Relaxed structures: amorphous Ga50Zn27In23 oxide

A learned potential made each cell by melting and quenching, and DFT then relaxed it at 0 K.

A cell of the glass, with its volume free (Ga22In10O60Zn12), relaxed in r2SCAN+rVV10:
104
Lattice="10.9015 0 0 0 10.9015 0 0 0 10.9015" pbc="T T T"
O 9.166 1.644 0.123
Ga 4.914 7.045 0.067
O 9.91 7.47 0.602
O 0.101 10.566 0.687
O 3.438 1.568 0.806
O 3.046 6.951 0.769
Zn 9.387 9.505 0.771
O 6.367 2.787 0.868
O 9.149 4.733 0.914
Ga 8.327 6.391 0.936
Ga 1.021 7.103 0.934
O 4.928 5.264 1.016
Zn 6.344 9.391 1
Ga 2.992 5 1.182
O 4.533 10.127 1.351
Ga 10.265 1.147 1.513
O 7.85 10.324 1.633
O 1.181 5.423 1.672
O 5.442 7.77 1.789
O 0.321 2.693 1.868
Ga 10.604 4.403 2.021
Ga 4.397 0.838 2.229
Zn 2.109 2.228 2.194
O 1.377 8.458 2.187
In 3.482 8.487 2.364
O 3.311 3.703 2.477
O 7.464 6.282 2.576
Ga 5.542 6.101 2.675
Zn 6.538 3.058 2.783
O 9.754 0.793 3.221
O 2.886 0.843 3.337
O 5.74 1.397 3.343
O 10.155 5.398 3.516
Ga 8.265 10.457 3.475
O 8.252 3.496 3.581
O 3.856 6.476 3.61
O 9.394 8.914 3.69
O 5.772 4.638 3.944
Ga 8.377 5.317 3.857
In 0.493 9.112 3.966
O 6.884 9.307 4.246
In 3.505 4.37 4.338
O 3.535 9.187 4.376
In 9.342 2.263 4.797
O 1.529 4.085 4.932
Zn 0.412 5.628 5.011
Ga 2.953 0.184 5.055
O 8.083 0.625 5.14
O 1.165 7.439 5.066
Zn 6.203 1.022 5.182
Zn 5.346 9.275 5.288
O 7.998 6.302 5.421
O 1.26 10.433 5.394
In 3.239 7.334 5.536
In 8.287 8.47 5.533
In 6.016 5.582 5.869
O 4.607 10.9 6.067
O 2.993 1.917 6.176
O 10.859 2.042 6.165
O 4.01 5.174 6.177
O 5.24 7.587 6.286
O 10.073 9.042 6.405
Ga 1.506 3.019 6.453
O 8.52 3.689 6.576
O 10.424 6.1 6.692
O 6.031 2.139 6.842
In 10.728 0.061 6.886
Ga 0.443 7.728 6.961
Ga 8.746 5.461 7.23
Ga 4.388 1.404 7.353
O 2.278 7.496 7.379
O 7.261 9.063 7.412
Ga 7.677 2.426 7.64
O 6.833 5.67 7.769
O 2.027 4.1 7.863
O 8.757 0.865 8.016
Zn 3.812 4.862 8.08
In 6.067 7.58 8.336
O 0.72 0.582 8.642
O 0.279 8.505 8.749
Ga 7.784 10.278 8.731
O 3.798 0.954 9.022
O 9.142 6.031 9.008
O 4.762 3.525 9.131
O 4.214 6.523 9.17
Ga 2.495 7.524 9.204
O 10.664 3.479 9.306
Zn 10.25 1.618 9.404
O 7.621 3.123 9.384
Ga 1.194 4.543 9.442
Ga 9.785 7.652 9.534
O 6.576 0.294 9.823
O 1.151 6.364 9.946
O 8.637 9.098 9.869
Zn 1.059 10.114 9.92
Zn 9.132 4.298 9.955
O 2.69 9.141 10.028
Ga 3.618 2.452 10.141
O 5.537 8.657 10.092
Zn 4.278 10.288 10.169
In 6.167 4.386 10.354
O 2.497 3.905 10.616
O 6.905 6.352 10.61
Ga 7.373 1.651 10.745

A cell of the glass, with its volume free (Ga22In10O60Zn12), relaxed in r2SCAN+rVV10:
104
Lattice="10.856 0 0 0 10.856 0 0 0 10.856" pbc="T T T"
O 9.471 7.582 0.091
Ga 9.092 3.578 0.536
O 1.592 6.526 0.631
O 1.661 9.345 0.659
O 4.816 10.636 0.802
Zn 6.338 9.287 0.889
O 7.493 0.544 0.995
O 8.011 5.038 1.027
O 4.493 2.632 1.075
O 6.647 7.345 1.121
Zn 0.659 1.46 1.206
Zn 10.627 9.117 1.2
Ga 5.792 1.278 1.416
Zn 6.127 5.275 1.357
Ga 3.283 6.651 1.52
O 1.574 3.426 1.553
Ga 0.866 5.12 1.642
In 8.694 6.784 2.048
O 10.318 0.148 2.121
Ga 3.024 2.529 2.213
O 4.4 5.333 2.186
In 3.205 9.969 2.2
O 2.217 0.9 2.341
O 9.205 2.765 2.332
Ga 8.631 0.965 2.423
O 4.022 8.09 2.413
O 10.256 5.414 2.806
O 10.125 8.15 2.883
O 6.551 9.234 2.962
O 1.988 6.111 3.149
O 5.983 1.571 3.215
Ga 5.691 7.639 3.211
O 7.096 6.332 3.352
Ga 9.835 3.831 3.737
O 1.513 9.101 3.785
O 3.467 3.019 3.909
Ga 0.707 7.3 3.858
In 10.459 10.157 4.008
O 8.485 0.248 4.111
O 4.118 10.516 4.239
In 3.693 5.282 4.253
In 6.342 10.587 4.486
Ga 5.157 2.479 4.708
O 5.551 4.28 4.799
Ga 7.092 5.201 4.758
O 4.82 7.045 4.835
O 0.358 3.543 4.85
O 8.518 4.089 5.048
Ga 2.57 10.039 5.053
O 1.323 0.611 5.355
In 2.103 2.611 5.491
O 0.174 6.871 5.599
O 6.358 1.443 5.791
O 2.551 4.748 5.944
O 10.103 9.533 5.91
O 7.272 6.437 6.133
Zn 8.011 2.589 6.218
Zn 0.655 5.041 6.186
O 7.107 9.587 6.287
O 2.554 8.858 6.423
O 4.039 2.428 6.453
Ga 5.492 6.858 6.544
O 9.42 1.344 6.553
Ga 8.681 10.5 6.566
Ga 0.316 0.96 6.967
In 0.603 8.42 7.113
In 8.917 6.127 7.235
Ga 5.436 1.742 7.536
O 1.164 2.489 7.517
Zn 3.52 4.16 7.518
O 4.872 5.502 7.615
O 6.809 3.073 7.672
Zn 3.799 9.392 7.706
O 10.58 5.109 7.918
O 5.308 8.098 7.903
Ga 6.557 9.555 8.136
O 0.56 10.397 8.074
O 5.175 10.792 8.066
O 9.623 7.86 8.216
O 8.277 10.598 8.469
O 1.414 7.494 8.861
O 7.871 5.61 8.977
Ga 6.957 4.018 9.22
Zn 4.714 6.401 9.247
O 4.788 2.103 9.293
O 2.747 4.186 9.387
O 2.916 9.775 9.37
In 0.934 3.097 9.529
Ga 9.038 9.068 9.522
In 10.77 6.36 9.707
O 7.163 8.82 9.823
Ga 1.151 10.556 9.827
Zn 3.941 0.488 9.948
Zn 8.633 1.032 10.018
Ga 2.422 8.15 10.249
O 1.931 1.307 10.322
O 7.733 2.791 10.345
Ga 4.183 3.492 10.3
O 5.539 4.777 10.264
Zn 7.46 6.871 10.302
O 10.183 10.187 10.42
O 10.22 2.114 10.629
O 3.984 7.307 10.682
O 10.651 4.634 10.853

A cell of the glass, with its volume free (Ga22In10O59Zn11), relaxed in r2SCAN+rVV10:
102
Lattice="10.7742 0 0 0 10.7742 0 0 0 10.7742" pbc="T T T"
O 0.086 3.264 0.248
O 8.264 9.521 0.246
O 2.752 10.258 0.2
O 5.645 10.504 0.175
Ga 4.89 4.115 0.385
O 0.39 8.456 0.391
Zn 7.8 6.306 0.481
O 6.781 4.47 0.705
Zn 3.316 6.757 0.72
O 10.212 0.576 1.12
Ga 9.88 9.486 1.116
O 4.895 2.323 1.238
Ga 8.459 1.246 1.433
O 9.446 5.949 1.432
In 6.516 9.312 1.582
O 1.455 5.032 1.704
O 4.285 5.3 1.854
Ga 2.774 9.448 1.911
In 0.468 7.024 1.989
O 7 7.392 2.017
In 10.283 4.131 2.149
O 2.419 7.68 2.164
O 8.772 2.704 2.508
Zn 7.181 3.834 2.461
O 4.554 9.327 2.545
O 7.536 0.169 2.64
Zn 0.479 1.088 2.656
O 9.86 8.658 2.77
Ga 2.796 4.652 2.92
Zn 5.665 6.301 2.885
Ga 4.899 2.088 3.045
O 1.66 10.393 3.072
Zn 8.634 6.807 3.269
O 0.675 2.844 3.382
O 7.362 5.317 3.695
O 6.502 2.529 3.834
O 10.44 5.853 3.778
O 3.695 3.314 3.857
O 4.018 0.794 4.025
O 9.803 0.599 4.14
Ga 7.972 1.376 4.204
Ga 4.429 9.779 4.305
Ga 9.422 9.495 4.403
O 2.38 5.603 4.462
O 5.126 6.905 4.628
O 8.24 8.112 4.777
Ga 1.527 10.324 4.94
Ga 10.771 2.393 5.06
Ga 0.669 5.518 5.267
Ga 3.365 2.1 5.381
O 8.866 2.731 5.387
O 5.834 9.423 5.367
In 7.592 4.462 5.55
Ga 6.574 7.731 5.473
O 0.113 9.342 5.522
O 3.009 9.315 5.483
O 1.575 1.319 5.582
In 4.028 5.431 5.7
O 7.72 0.508 5.917
O 0.455 3.854 6.124
O 5.703 4.408 6.222
O 4.674 1.431 6.528
O 9.055 5.447 6.628
O 3.208 3.565 6.68
O 0.871 6.566 6.76
In 5.937 10.684 6.991
Ga 8.418 1.747 7.109
O 6.695 6.926 7.111
Zn 0.08 8.323 7.106
Ga 3.285 8.567 7.163
O 3.618 6.672 7.457
Zn 1.785 2.836 7.745
In 5.11 3.137 7.76
Ga 10.102 4.292 7.76
O 9.964 2.355 7.94
O 7.219 2.806 7.988
Ga 8.318 6.512 8.106
O 9.253 8.122 8.067
O 4.679 9.326 8.064
O 1.78 8.489 8.237
Ga 1.865 6.328 8.32
O 7.428 10.69 8.511
O 1.049 4.507 8.601
In 5.428 6.697 8.832
O 1.791 1.498 9.131
O 8.98 4.995 9.131
O 5.019 1.634 9.24
Ga 8.68 9.442 9.191
O 10.297 10.399 9.216
O 5.306 4.627 9.327
O 7.329 7.124 9.626
Zn 7.6 3.783 9.733
In 10.553 1.581 9.834
Zn 1.21 9.522 9.769
Ga 6.57 0.891 9.882
Zn 4.373 9.436 9.976
O 2.016 6.225 10.147
In 3.39 1.512 10.524
O 8 1.864 10.543
Ga 1.471 4.441 10.53
O 4.647 7.637 10.503
O 3.106 3.58 10.661

A cell of the glass, with its volume free (Ga20In10O56Zn11), relaxed in r2SCAN+rVV10:
97
Lattice="10.6233 0 0 0 10.6233 0 0 0 10.6233" pbc="T T T"
O 3.701 4.57 0.031
O 3.839 10.138 0.03
Zn 9.598 1.289 0.157
In 8.926 4.181 0.162
O 6.836 9.866 0.376
In 6.657 6.394 0.646
Ga 0.212 7.082 0.651
O 1.249 8.715 0.695
O 5.667 2.572 0.8
O 4.552 7.481 1.031
O 2.46 1.761 1.137
O 8.425 2.48 1.15
O 8.724 5.967 1.233
In 4.426 1.046 1.362
Zn 3.165 8.883 1.484
O 0.849 3.867 1.683
O 8.934 8.785 1.712
O 10.398 0.833 1.992
O 5.708 5.124 2.157
Ga 6.818 9.443 2.153
Ga 1.091 2.105 2.309
Ga 6.115 3.374 2.498
O 0.111 6.986 2.519
O 6.784 7.605 2.493
In 0.239 9.419 2.517
O 5.091 10.112 2.594
Ga 4.855 6.678 2.73
Ga 8.771 7.106 2.74
Zn 8.638 1.704 2.901
O 2.257 9.8 2.97
In 1.384 5.329 3.075
O 2.993 6.695 3.088
O 4.807 2.146 3.304
O 7.486 0.052 3.41
O 7.42 3.082 3.754
Ga 5.641 0.581 4.08
O 1.512 2.107 4.076
O 9.904 8.97 4.363
Zn 3.403 2.731 4.507
O 8.238 6.521 4.45
O 2.781 4.601 4.639
O 5.122 6.875 4.564
O 0.21 5.044 4.748
Ga 2.764 9.609 4.69
O 9.287 1.251 4.817
Ga 3.344 6.388 5.03
Ga 8.487 10.049 5.013
O 4.35 10.348 5.178
Ga 6.744 7.24 5.327
Ga 0.415 1.348 5.386
O 2.325 7.978 5.492
O 6.884 9.06 5.508
Ga 9.371 5.626 5.608
O 6.423 1.054 5.745
In 7.796 2.572 5.801
O 1.463 10.472 5.83
Zn 1.372 4.106 6.002
In 0.282 8.588 6.289
O 3.41 2.38 6.351
O 8.797 4.173 6.536
Ga 5.675 10.135 6.619
O 0.521 2.497 6.797
O 3.709 6.096 6.822
O 9.296 9.932 6.76
O 6.81 6.474 7.02
O 9.861 6.82 6.957
In 2.726 0.81 7.443
Zn 3.186 7.931 7.545
Zn 3.329 3.756 7.711
O 4.135 9.702 7.712
Ga 5.25 5.938 7.823
O 8.444 2.005 7.85
O 1.499 4.662 7.932
Ga 9.875 3.265 7.993
Ga 8.426 0.196 8.119
O 1.334 7.86 8.088
O 5.148 4.146 8.232
O 6.69 10.178 8.19
Zn 8.267 6.506 8.376
Ga 0.513 6.173 8.473
O 1.275 0.113 8.721
O 9.552 5.068 8.927
O 4.513 7.233 9.015
O 3.043 2.283 9.121
Zn 0.573 9.163 9.435
In 5.408 9.135 9.568
O 7.206 7.647 9.667
O 9.299 10.351 9.709
O 10.493 2.814 9.811
O 9.845 7.694 9.809
Ga 5.287 3.79 10.062
O 6.92 4.724 10.098
Zn 2.277 0.684 10.176
In 1.83 3.667 10.295
O 1.369 5.97 10.318
Zn 3.356 6.439 10.434
Ga 8.423 8.872 10.477

A cell of the glass, with its volume free (Ga22In10O59Zn11), relaxed in r2SCAN+rVV10:
102
Lattice="10.7447 0 0 0 10.7447 0 0 0 10.7447" pbc="T T T"
Ga 6.853 2.086 0.04
O 1.911 4.233 0.155
O 5.492 0.881 0.301
O 8.989 8.957 0.44
In 1.588 10.208 0.386
Zn 3.964 2.04 0.535
O 7.689 6.203 0.473
Ga 3.622 7.827 0.628
Zn 8.997 0.017 1.042
O 1.862 8.192 0.957
In 0.69 2.362 1.205
O 2.592 1.039 1.298
O 5.115 8.796 1.254
O 4.195 3.807 1.365
O 0.118 0.294 1.675
O 6.899 2.905 1.74
In 8.312 7.624 1.934
Ga 2.366 4.659 1.951
O 9.747 3.135 2.254
O 0.669 5.565 2.28
O 3.161 6.25 2.561
Ga 5.479 3.668 2.657
In 1.17 7.529 2.777
O 8.473 0.45 2.887
Ga 8.26 2.251 2.925
O 1.79 3.133 2.856
O 9.962 8.309 2.986
Ga 5.332 9.36 2.972
Zn 2.996 1.415 3.18
Ga 10.231 4.606 3.244
O 4.828 0.346 3.252
O 8.778 5.85 3.258
O 7.077 8.721 3.391
O 5.853 5.323 3.543
O 1.682 9.405 3.721
In 10.487 10.401 3.688
Ga 4.369 6.377 3.928
O 4.66 2.766 4.082
O 4.476 8.173 4.115
O 7.713 3.258 4.407
Ga 7.515 5.1 4.399
Zn 9.662 7.355 4.756
O 2.14 1.375 4.937
Ga 5.259 0.996 4.956
O 0.866 7.006 4.955
Ga 7.57 9.571 4.998
O 10.197 1.316 5.091
O 10.578 4.267 5.102
O 7.014 0.571 5.311
In 2.713 8.462 5.306
O 9.393 9.289 5.323
Ga 0.8 2.581 5.52
O 3.327 6.253 5.538
Ga 4.107 3.568 5.696
O 4.183 10.306 5.743
O 2.31 3.833 5.796
Ga 1.484 5.483 5.811
O 8.321 6.061 5.823
Zn 8.448 1.775 5.893
Ga 2.67 0.409 6.34
O 5.285 4.794 6.381
O 6.876 8.794 6.548
O 4.777 2.064 6.561
O 1.509 9.676 6.64
Ga 9.483 4.888 6.822
In 10.286 9.896 7.147
O 8.529 3.295 7.186
Zn 5.162 9.377 7.173
O 0.367 5.578 7.339
O 3.678 8.107 7.332
Ga 4.218 6.27 7.367
O 0.664 2.421 7.483
Zn 7.623 7.268 7.491
O 8.877 0.55 7.712
In 6.725 4.383 7.851
O 2.961 0.624 8.136
O 5.908 6.35 8.246
O 9.106 8.48 8.182
Ga 4.849 1.683 8.383
O 2.971 5.392 8.43
O 8.416 5.606 8.388
Zn 7.569 9.979 8.419
O 5.658 0.048 8.482
Zn 2.467 9.188 8.458
Ga 1.944 2.04 8.779
In 9.639 2.155 8.867
O 6.221 2.9 9.203
In 1.038 5.25 9.299
O 0.674 9.457 9.305
O 3.594 2.731 9.382
O 6.61 8.794 9.666
Ga 10.006 8.341 9.803
O 10.026 3.953 9.912
O 0.708 1.495 10.022
Zn 3.801 4.668 10.13
Zn 6.209 6.968 10.137
O 3.503 9.387 10.102
Ga 9.002 5.467 10.172
O 10.482 6.622 10.209
Ga 5.311 9.921 10.317
O 8.479 1.364 10.479
O 4.459 6.384 10.697
